Relaxed structures: HfNb2AlC2

In HfNb2AlC2, every Hf atom was replaced by Ti or Zr. Each began in the structure of HfNb2AlC2, and the atoms and the lattice relaxed within its symmetry.

HfNb2AlC2 (P63/mmc), relaxed in PBEsol (VASP):
{"group": "P6_3/mmc", "cell": {"a": 3.143, "c": 19.105}, "sites": [["Al", "2b", 0, 0, 0.25], ["C", "4f", "1/3", "2/3", 0.5729], ["Hf", "2a", 0, 0, 0], ["Nb", "4f", "1/3", "2/3", 0.1346]]}

HfNb2AlC2 (P63/mmc), relaxed in SOGGA (VASP):
{"group": "P6_3/mmc", "cell": {"a": 3.134, "c": 19.097}, "sites": [["Al", "2b", 0, 0, 0.25], ["C", "4f", "1/3", "2/3", 0.5728], ["Hf", "2a", 0, 0, 0], ["Nb", "4f", "1/3", "2/3", 0.1345]]}

TiNb2AlC2 (P63/mmc), relaxed in SOGGA (VASP):
{"group": "P6_3/mmc", "cell": {"a": 3.068, "c": 18.743}, "sites": [["Al", "2b", 0, 0, 0.25], ["C", "4f", "1/3", "2/3", 0.5669], ["Nb", "4f", "1/3", "2/3", 0.1307], ["Ti", "2a", 0, 0, 0]]}

ZrNb2AlC2 (P63/mmc), relaxed in PBEsol (VASP):
{"group": "P6_3/mmc", "cell": {"a": 3.16, "c": 19.184}, "sites": [["Al", "2b", 0, 0, 0.25], ["C", "4f", "1/3", "2/3", 0.5749], ["Nb", "4f", "1/3", "2/3", 0.1352], ["Zr", "2a", 0, 0, 0]]}

ZrNb2AlC2 (P63/mmc), relaxed in SOGGA (VASP):
{"group": "P6_3/mmc", "cell": {"a": 3.15, "c": 19.174}, "sites": [["Al", "2b", 0, 0, 0.25], ["C", "4f", "1/3", "2/3", 0.5748], ["Nb", "4f", "1/3", "2/3", 0.1351], ["Zr", "2a", 0, 0, 0]]}

TiNb2AlC2 (P63/mmc), held on the lattice of HfNb2AlC2, relaxed in r2SCAN (VASP):
{"group": "P6_3/mmc", "cell": {"a": 3.162, "c": 19.199}, "sites": [["Al", "2b", 0, 0, 0.25], ["C", "4f", "1/3", "2/3", 0.5674], ["Nb", "4f", "1/3", "2/3", 0.1295], ["Ti", "2a", 0, 0, 0]]}

TiNb2AlC2 (P63/mmc), held on the lattice of HfNb2AlC2, relaxed in PBEsol (VASP):
{"group": "P6_3/mmc", "cell": {"a": 3.143, "c": 19.105}, "sites": [["Al", "2b", 0, 0, 0.25], ["C", "4f", "1/3", "2/3", 0.567], ["Nb", "4f", "1/3", "2/3", 0.1288], ["Ti", "2a", 0, 0, 0]]}

TiNb2AlC2 (P63/mmc), held on the lattice of HfNb2AlC2, relaxed in SOGGA (VASP):
{"group": "P6_3/mmc", "cell": {"a": 3.134, "c": 19.097}, "sites": [["Al", "2b", 0, 0, 0.25], ["C", "4f", "1/3", "2/3", 0.5668], ["Nb", "4f", "1/3", "2/3", 0.1287], ["Ti", "2a", 0, 0, 0]]}
